Relaxed structures from a DFT study of the reaction SiH2Cl2(g) → SiHCl2* + H* (dissociative adsorption) at the two atoms of one dimer (bare Si and bare Si) on clean Si(001)-2×1, with one Ge atom in the nearest like top site that isn't bonded to the site

They can include metastable forms and reference structures, such as a clean host or a free molecule. Learned potentials proposed many of the starting structures, and made any amorphous part.

A slab (Cl2GeH34Si112), relaxed in r2SCAN+rVV10 with the first 64 atoms held:
149
Lattice="15.3748 0 0 0 15.3748 0 0 0 25" pbc="T T F"
H 1.922 0.789 6
H 5.766 0.789 6
H 9.609 0.789 6
H 13.453 0.789 6
H 1.922 3.055 6
H 5.766 3.055 6
H 9.609 3.055 6
H 13.453 3.055 6
H 1.922 4.633 6
H 5.766 4.633 6
H 9.609 4.633 6
H 13.453 4.633 6
H 1.922 6.899 6
H 5.766 6.899 6
H 9.609 6.899 6
H 13.453 6.899 6
H 1.922 8.476 6
H 5.766 8.476 6
H 9.609 8.476 6
H 13.453 8.476 6
H 1.922 10.742 6
H 5.766 10.742 6
H 9.609 10.742 6
H 13.453 10.742 6
H 1.922 12.32 6
H 5.766 12.32 6
H 9.609 12.32 6
H 13.453 12.32 6
H 1.922 14.586 6
H 5.766 14.586 6
H 9.609 14.586 6
H 13.453 14.586 6
Si 1.922 1.922 6.968
Si 5.766 1.922 6.968
Si 9.609 1.922 6.968
Si 13.453 1.922 6.968
Si 1.922 5.766 6.968
Si 5.766 5.766 6.968
Si 9.609 5.766 6.968
Si 13.453 5.766 6.968
Si 1.922 9.609 6.968
Si 5.766 9.609 6.968
Si 9.609 9.609 6.968
Si 13.453 9.609 6.968
Si 1.922 13.453 6.968
Si 5.766 13.453 6.968
Si 9.609 13.453 6.968
Si 13.453 13.453 6.968
Si 0 1.922 8.327
Si 3.844 1.922 8.327
Si 7.687 1.922 8.327
Si 11.531 1.922 8.327
Si 0 5.766 8.327
Si 3.844 5.766 8.327
Si 7.687 5.766 8.327
Si 11.531 5.766 8.327
Si 0 9.609 8.327
Si 3.844 9.609 8.327
Si 7.687 9.609 8.327
Si 11.531 9.609 8.327
Si 0 13.453 8.327
Si 3.844 13.453 8.327
Si 7.687 13.453 8.327
Si 11.531 13.453 8.327
Si 3.909 -0.001 9.682
Si 7.671 -0.001 9.687
Si 11.588 0.001 9.685
Si 15.359 0 9.684
Si 3.864 3.843 9.684
Si 7.623 3.844 9.68
Si 11.547 3.844 9.683
Si 15.312 3.844 9.679
Si 3.911 7.688 9.682
Si 7.675 7.686 9.69
Si 11.589 7.686 9.685
Si 15.36 7.688 9.684
Si 3.86 11.531 9.686
Si 7.623 11.532 9.682
Si 11.545 11.531 9.684
Si 15.309 11.531 9.681
Si 1.954 0.001 10.942
Si 1.892 3.843 10.934
Si 9.577 3.842 10.936
Si 1.956 7.688 10.939
Si 1.889 11.532 10.939
Si 9.577 11.53 10.941
Si 9.635 0.004 10.951
Si 9.639 7.674 10.958
Si 5.793 0 11.143
Si 13.481 -0.001 11.135
Si 5.739 3.843 11.143
Si 13.427 3.844 11.134
Si 5.795 7.687 11.143
Si 13.481 7.69 11.136
Si 5.737 11.532 11.143
Si 13.423 11.532 11.139
Si 1.921 1.926 12.267
Si 9.602 1.931 12.269
Si 9.608 5.746 12.283
Si 1.928 5.763 12.261
Si 1.921 9.61 12.267
Si 9.607 9.609 12.269
Si 1.919 13.453 12.268
Si 9.608 13.451 12.272
Si 13.452 1.922 12.537
Si 13.456 5.767 12.54
Si 13.452 9.61 12.545
Si 13.45 13.454 12.547
Si 5.776 1.92 12.551
Si 5.778 5.766 12.551
Si 5.768 9.611 12.552
Si 5.769 13.452 12.554
Si 3.742 1.818 13.799
Si 11.418 1.835 13.766
Si 0.099 2.025 13.795
Si 7.797 2.033 13.815
Si 7.795 5.649 13.82
Si 0.109 5.656 13.788
Si 3.743 5.871 13.798
Si 11.43 5.861 13.788
Si 3.737 9.508 13.803
Si 11.427 9.511 13.798
Si 0.102 9.715 13.799
Si 7.795 9.721 13.809
Si 0.1 13.345 13.801
Si 7.796 13.344 13.813
Si 3.736 13.558 13.803
Si 11.428 13.569 13.804
Si 8.685 0.004 14.515
Si 2.859 3.844 14.541
Si 0.987 7.686 14.528
Si 8.674 7.684 14.511
Si 2.842 11.533 14.538
Si 10.552 11.539 14.545
Si 0.985 15.373 14.534
Si 10.654 3.847 14.688
Si 10.907 0.025 15.237
Si 3.208 7.687 15.25
Si 10.892 7.685 15.229
Si 3.208 0.003 15.252
Si 0.621 3.842 15.25
Si 0.618 11.529 15.26
Si 8.329 11.531 15.265
Ge 8.286 3.84 15.436
H 13.505 5.904 16.303
Cl 11.954 3.564 16.994
Si 13.172 5.181 17.54
H 14.308 4.579 18.25
Cl 12.128 6.369 18.809

A slab (Cl2GeH34Si112), relaxed in r2SCAN+rVV10 with the first 64 atoms held:
149
Lattice="15.3748 0 0 0 15.3748 0 0 0 25" pbc="T T F"
H 1.922 0.789 6
H 5.766 0.789 6
H 9.609 0.789 6
H 13.453 0.789 6
H 1.922 3.055 6
H 5.766 3.055 6
H 9.609 3.055 6
H 13.453 3.055 6
H 1.922 4.633 6
H 5.766 4.633 6
H 9.609 4.633 6
H 13.453 4.633 6
H 1.922 6.899 6
H 5.766 6.899 6
H 9.609 6.899 6
H 13.453 6.899 6
H 1.922 8.476 6
H 5.766 8.476 6
H 9.609 8.476 6
H 13.453 8.476 6
H 1.922 10.742 6
H 5.766 10.742 6
H 9.609 10.742 6
H 13.453 10.742 6
H 1.922 12.32 6
H 5.766 12.32 6
H 9.609 12.32 6
H 13.453 12.32 6
H 1.922 14.586 6
H 5.766 14.586 6
H 9.609 14.586 6
H 13.453 14.586 6
Si 1.922 1.922 6.968
Si 5.766 1.922 6.968
Si 9.609 1.922 6.968
Si 13.453 1.922 6.968
Si 1.922 5.766 6.968
Si 5.766 5.766 6.968
Si 9.609 5.766 6.968
Si 13.453 5.766 6.968
Si 1.922 9.609 6.968
Si 5.766 9.609 6.968
Si 9.609 9.609 6.968
Si 13.453 9.609 6.968
Si 1.922 13.453 6.968
Si 5.766 13.453 6.968
Si 9.609 13.453 6.968
Si 13.453 13.453 6.968
Si 0 1.922 8.327
Si 3.844 1.922 8.327
Si 7.687 1.922 8.327
Si 11.531 1.922 8.327
Si 0 5.766 8.327
Si 3.844 5.766 8.327
Si 7.687 5.766 8.327
Si 11.531 5.766 8.327
Si 0 9.609 8.327
Si 3.844 9.609 8.327
Si 7.687 9.609 8.327
Si 11.531 9.609 8.327
Si 0 13.453 8.327
Si 3.844 13.453 8.327
Si 7.687 13.453 8.327
Si 11.531 13.453 8.327
Si 3.908 -0.001 9.68
Si 7.675 0.002 9.687
Si 11.592 0.002 9.686
Si 15.358 0 9.686
Si 3.861 3.844 9.685
Si 7.625 3.844 9.682
Si 11.55 3.841 9.682
Si 15.311 3.843 9.679
Si 3.906 7.689 9.68
Si 7.674 7.686 9.687
Si 11.594 7.687 9.682
Si 15.358 7.688 9.684
Si 3.86 11.53 9.686
Si 7.624 11.53 9.684
Si 11.545 11.531 9.686
Si 15.309 11.531 9.682
Si 1.89 3.841 10.937
Si 9.582 3.841 10.937
Si 1.953 7.689 10.939
Si 9.642 7.683 10.947
Si 1.889 11.529 10.94
Si 9.578 11.528 10.946
Si 1.954 15.373 10.939
Si 9.64 0.01 10.954
Si 13.481 0 11.142
Si 5.738 3.846 11.141
Si 13.426 3.84 11.136
Si 5.791 7.692 11.137
Si 13.482 7.69 11.138
Si 5.737 11.528 11.144
Si 13.422 11.534 11.14
Si 5.794 15.373 11.138
Si 1.923 1.921 12.266
Si 9.6 1.936 12.285
Si 1.917 5.764 12.26
Si 9.61 5.753 12.265
Si 1.92 9.608 12.271
Si 9.604 9.606 12.274
Si 1.923 13.451 12.266
Si 9.607 13.455 12.269
Si 5.767 1.92 12.543
Si 13.455 1.922 12.548
Si 5.767 5.774 12.543
Si 13.45 5.763 12.537
Si 13.444 9.612 12.545
Si 5.768 13.452 12.548
Si 5.767 9.606 12.557
Si 13.451 13.455 12.553
Si 3.742 1.811 13.798
Si 11.431 1.832 13.808
Si 0.108 2.026 13.802
Si 7.778 2.034 13.817
Si 0.099 5.65 13.791
Si 7.802 5.677 13.778
Si 3.734 5.871 13.791
Si 11.433 5.874 13.796
Si 3.736 9.499 13.808
Si 11.422 9.493 13.803
Si 0.095 9.725 13.798
Si 7.8 9.711 13.806
Si 0.107 13.347 13.803
Si 7.792 13.344 13.804
Si 3.74 13.556 13.799
Si 11.421 13.563 13.803
Si 1.002 -0.001 14.533
Si 8.663 0.006 14.529
Si 2.86 3.839 14.53
Si 0.96 7.687 14.518
Si 2.856 11.529 14.54
Si 10.54 11.526 14.524
Si 10.556 3.858 14.551
Si 8.651 7.686 14.631
Si 10.886 0.008 15.25
Si 3.176 7.679 15.243
Si 0.636 3.843 15.255
Si 10.942 7.681 15.29
Si 0.63 11.532 15.262
Si 8.325 11.53 15.253
Si 3.226 15.372 15.259
Ge 8.263 3.87 15.393
H 5.837 6.553 16.295
H 8.054 7.607 16.414
Si 6.72 7.382 17.129
Cl 5.949 9.23 17.417
Cl 7.175 6.47 18.874

A slab (Cl2GeH34Si112), relaxed in r2SCAN+rVV10 with the first 64 atoms held:
149
Lattice="15.3748 0 0 0 15.3748 0 0 0 25" pbc="T T F"
H 1.922 0.789 6
H 5.766 0.789 6
H 9.609 0.789 6
H 13.453 0.789 6
H 1.922 3.055 6
H 5.766 3.055 6
H 9.609 3.055 6
H 13.453 3.055 6
H 1.922 4.633 6
H 5.766 4.633 6
H 9.609 4.633 6
H 13.453 4.633 6
H 1.922 6.899 6
H 5.766 6.899 6
H 9.609 6.899 6
H 13.453 6.899 6
H 1.922 8.476 6
H 5.766 8.476 6
H 9.609 8.476 6
H 13.453 8.476 6
H 1.922 10.742 6
H 5.766 10.742 6
H 9.609 10.742 6
H 13.453 10.742 6
H 1.922 12.32 6
H 5.766 12.32 6
H 9.609 12.32 6
H 13.453 12.32 6
H 1.922 14.586 6
H 5.766 14.586 6
H 9.609 14.586 6
H 13.453 14.586 6
Si 1.922 1.922 6.968
Si 5.766 1.922 6.968
Si 9.609 1.922 6.968
Si 13.453 1.922 6.968
Si 1.922 5.766 6.968
Si 5.766 5.766 6.968
Si 9.609 5.766 6.968
Si 13.453 5.766 6.968
Si 1.922 9.609 6.968
Si 5.766 9.609 6.968
Si 9.609 9.609 6.968
Si 13.453 9.609 6.968
Si 1.922 13.453 6.968
Si 5.766 13.453 6.968
Si 9.609 13.453 6.968
Si 13.453 13.453 6.968
Si 0 1.922 8.327
Si 3.844 1.922 8.327
Si 7.687 1.922 8.327
Si 11.531 1.922 8.327
Si 0 5.766 8.327
Si 3.844 5.766 8.327
Si 7.687 5.766 8.327
Si 11.531 5.766 8.327
Si 0 9.609 8.327
Si 3.844 9.609 8.327
Si 7.687 9.609 8.327
Si 11.531 9.609 8.327
Si 0 13.453 8.327
Si 3.844 13.453 8.327
Si 7.687 13.453 8.327
Si 11.531 13.453 8.327
Si 3.907 -0.001 9.681
Si 7.672 0.001 9.688
Si 11.592 0.001 9.684
Si 15.359 -0.001 9.684
Si 3.862 3.843 9.686
Si 7.624 3.844 9.684
Si 11.548 3.843 9.683
Si 15.312 3.844 9.68
Si 3.908 7.688 9.68
Si 7.674 7.686 9.688
Si 11.594 7.686 9.683
Si 15.36 7.688 9.684
Si 3.859 11.532 9.685
Si 7.624 11.531 9.683
Si 11.547 11.532 9.683
Si 15.309 11.531 9.681
Si 1.953 0 10.94
Si 1.891 3.845 10.939
Si 9.581 3.844 10.94
Si 1.955 7.688 10.939
Si 9.644 7.678 10.949
Si 1.889 11.531 10.939
Si 9.58 11.532 10.94
Si 9.64 0.007 10.951
Si 13.482 -0.001 11.138
Si 5.737 3.843 11.145
Si 13.426 3.846 11.136
Si 5.791 7.687 11.138
Si 13.483 7.689 11.138
Si 5.735 11.533 11.143
Si 13.423 11.53 11.14
Si 5.791 15.373 11.141
Si 1.92 1.923 12.266
Si 9.603 1.933 12.278
Si 1.924 5.766 12.267
Si 9.607 5.751 12.279
Si 1.92 9.61 12.267
Si 9.611 9.61 12.262
Si 1.919 13.453 12.268
Si 9.606 13.453 12.271
Si 5.762 1.916 12.549
Si 13.456 1.923 12.539
Si 5.766 5.769 12.55
Si 13.453 5.767 12.542
Si 5.762 9.608 12.547
Si 13.446 9.609 12.547
Si 13.45 13.452 12.547
Si 5.763 13.454 12.555
Si 3.733 1.815 13.804
Si 11.436 1.829 13.797
Si 0.103 2.032 13.799
Si 7.783 2.017 13.808
Si 0.104 5.659 13.797
Si 7.796 5.662 13.793
Si 3.739 5.876 13.805
Si 11.435 5.876 13.806
Si 3.735 9.505 13.803
Si 11.421 9.495 13.804
Si 0.101 9.717 13.799
Si 7.803 9.714 13.774
Si 0.101 13.344 13.801
Si 7.79 13.34 13.81
Si 3.732 13.563 13.807
Si 11.424 13.559 13.802
Si 0.976 0 14.536
Si 2.85 3.847 14.537
Si 0.985 7.689 14.533
Si 2.846 11.533 14.537
Si 10.541 11.525 14.533
Si 8.684 15.37 14.527
Si 10.567 3.853 14.551
Si 8.628 7.689 14.617
Si 10.909 0.009 15.25
Si 8.318 11.515 15.246
Si 3.199 0.003 15.261
Si 0.624 3.847 15.258
Si 3.208 7.691 15.261
Si 10.918 7.687 15.288
Si 0.621 11.529 15.262
Ge 8.272 3.839 15.392
H 7.754 7.812 16.232
H 8.943 6.158 17.636
Si 7.883 7.171 17.619
Cl 6.061 6.36 17.964
Cl 8.295 8.706 18.866
